Relaxed crystal structures

MgHgSe2 (P-4m2), relaxed in r2SCAN+rVV10:
{"group": "P-4m2", "cell": {"a": 4.298, "c": 5.942}, "sites": [["Mg", "1a", 0, 0, 0], ["Hg", "1c", 0.5, 0.5, 0.5], ["Se", "2g", 0, 0.5, 0.2355]]}

Mg3CdSe4 (Pm-3m), relaxed in r2SCAN+rVV10:
{"group": "Pm-3m", "cell": {"a": 5.52}, "sites": [["Cd", "1a", 0, 0, 0], ["Mg", "3c", 0, 0.5, 0.5], ["Se", "1b", 0.5, 0.5, 0.5], ["Se", "3d", 0.5, 0, 0]]}

Mg3CdSe4 (C2/m), relaxed in r2SCAN+rVV10:
{"group": "C2/m", "cell": {"a": 12.927, "b": 3.897, "c": 6.753, "beta": 100.02}, "sites": [["Cd", "2a", 0, 0, 0], ["Mg", "2d", 0, 0.5, 0.5], ["Mg", "4i", 0.2535, 0, 0.751], ["Se", "4i", 0.126, 0, 0.3816], ["Se", "4i", 0.3707, 0, 0.1299]]}
